Relaxed point defects in CuZn2GaSe4 (I-42m)

Each is one defect in a periodic cell, named by the atoms that it adds and removes. Nearby atoms may have rearranged, and its site needn't be the most stable one. Unless it was free, the lattice is the bulk crystal's, which may come from another functional.

One Se vacancy (Cu8Ga8Se31Zn16), relaxed in r2SCAN:
63
Lattice="-11.2815 0 0 0 -11.2815 0 16.9223 16.9223 11.1972" pbc="T T T"
Ga -2.839 -8.45 -0.001
Ga -8.488 -2.857 0.011
Ga -8.963 -8.533 0.459
Se -1.38 -7.078 1.348
Se -7.02 -1.422 1.342
Se -7.108 -7.06 1.354
Se -4.232 -4.276 1.36
Se 1.405 -4.274 1.374
Se -1.455 -1.436 1.398
Se -4.247 1.41 1.363
Zn 0.424 2.771 2.344
Zn -5.668 2.864 2.742
Zn -2.796 -5.686 2.795
Zn 2.893 -5.63 2.83
Zn -0.02 -2.882 2.76
Zn -5.587 -2.835 2.798
Zn -2.792 0.084 2.822
Zn 3.091 -0.348 3.113
Se -1.211 1.497 4.037
Se -1.425 -4.244 4.223
Se 1.345 -1.466 4.249
Se -4.197 -1.38 4.215
Se 4.23 1.426 4.235
Se -4.227 4.203 4.215
Se 1.432 4.213 4.165
Se 4.249 -4.185 4.255
Cu -2.707 2.783 5.484
Cu -2.821 -2.817 5.595
Ga 5.673 0.011 5.62
Ga -0.034 0.053 5.586
Cu 2.79 2.837 5.593
Ga 0.007 5.606 5.569
Ga 5.663 5.644 5.596
Cu 2.785 8.444 5.642
Se 7.117 1.439 6.931
Se 1.405 1.424 6.972
Se 4.221 4.233 6.953
Se 9.853 4.232 6.959
Se 1.342 7.059 7.006
Se 7.066 7.057 6.973
Se 4.224 9.88 6.961
Se 9.857 9.884 6.962
Zn 5.652 2.817 8.357
Zn 11.263 2.837 8.391
Zn 2.796 5.644 8.377
Zn 8.516 5.701 8.434
Zn 5.676 8.505 8.39
Zn 2.8 11.272 8.396
Zn 8.446 11.26 8.424
Zn 11.141 8.422 8.505
Se 7.072 4.225 9.806
Se 12.65 4.263 9.827
Se 4.223 7.08 9.79
Se 7.031 9.881 9.841
Se 12.661 9.861 9.814
Se 4.215 12.711 9.794
Se 9.871 12.691 9.826
Se 9.663 7.139 10.004
Cu 5.326 5.339 10.894
Cu 11.227 5.726 11.136
Cu 11.245 11.248 11.196
Cu 5.606 11.288 11.153
Ga 14.06 14.095 11.173
